Relaxed crystal structures

Ba3NiNb2O9 (P-3m1), relaxed in r2SCAN+U:
{"group": "P-3m1", "cell": {"a": 5.767, "c": 7.084}, "sites": [["Ba", "1a", 0, 0, 0], ["Ba", "2d", "1/3", "2/3", 0.3356], ["Ni", "1b", 0, 0, 0.5], ["Nb", "2d", "1/3", "2/3", 0.8214], ["O", "3e", 0.5, 0, 0], ["O", "6i", 0.1714, 0.8286, 0.6741]]}

BaNi4O8 (P-3m1), relaxed in r2SCAN+U:
{"group": "P-3m1", "cell": {"a": 5.639, "c": 6.223}, "sites": [["Ba", "1b", 0, 0, 0.5], ["Ni", "1a", 0, 0, 0], ["Ni", "3e", 0.5, 0, 0], ["O", "6i", 0.1765, 0.8235, 0.1604], ["O", "2d", "1/3", "2/3", 0.8465]]}

Ba2NiNbO6 (R-3m), relaxed in r2SCAN+U:
{"group": "R-3m", "cell": {"a": 5.813, "c": 28.552}, "sites": [["Ba", "6c", 0, 0, 0.1316], ["Ba", "6c", 0, 0, 0.285], ["Ni", "3a", 0, 0, 0], ["Ni", "3b", 0, 0, 0.5], ["Nb", "6c", 0, 0, 0.4072], ["O", "18h", 0.1691, 0.8309, 0.0415], ["O", "18h", 0.4813, 0.5187, 0.126]]}

Ba3Ni2NbO9 (Cm), relaxed in r2SCAN+U:
{"group": "Cm", "cell": {"a": 10.045, "b": 5.693, "c": 7.975, "beta": 116.04}, "sites": [["Ba", "2a", 0, 0, 0], ["Ba", "2a", 0.1988, 0, 0.5957], ["Ba", "2a", 0.4322, 0, 0.2757], ["Ni", "2a", 0.7269, 0, 0.1569], ["Ni", "2a", 0.8392, 0, 0.5023], ["Nb", "2a", 0.5943, 0, 0.7876], ["O", "2a", 0.5205, 0, 0.9943], ["O", "2a", 0.712, 0, 0.6564], ["O", "2a", 0.9318, 0, 0.3106], ["O", "4b", 0.2134, 0.2831, 0.326], ["O", "4b", 0.2379, 0.2765, 0.9899], ["O", "4b", 0.4651, 0.2553, 0.6567]]}

Ba3Ni2NbO9 (R3m), relaxed in r2SCAN+U:
{"group": "R3m", "cell": {"a": 5.764, "c": 21.537}, "sites": [["Ba", "3a", 0, 0, 0.5], ["Ba", "3a", 0, 0, 0.6965], ["Ba", "3a", 0, 0, 0.2734], ["Ni", "3a", 0, 0, -0.021], ["Ni", "3a", 0, 0, 0.8647], ["Nb", "3a", 0, 0, 0.1019], ["O", "9b", 0.1471, 0.8529, 0.0341], ["O", "9b", 0.8508, 0.1492, 0.9254], ["O", "9b", 0.8333, 0.1667, 0.1457]]}

Ba2NiNbO6 (R-3m), relaxed in PBE+U:
{"group": "R-3m", "cell": {"a": 5.859, "c": 28.893}, "sites": [["Ba", "6c", 0, 0, 0.1322], ["Ba", "6c", 0, 0, 0.2854], ["Ni", "3a", 0, 0, 0], ["Ni", "3b", 0, 0, 0.5], ["Nb", "6c", 0, 0, 0.4074], ["O", "18h", 0.1699, 0.8301, 0.0418], ["O", "18h", 0.4818, 0.5182, 0.1257]]}
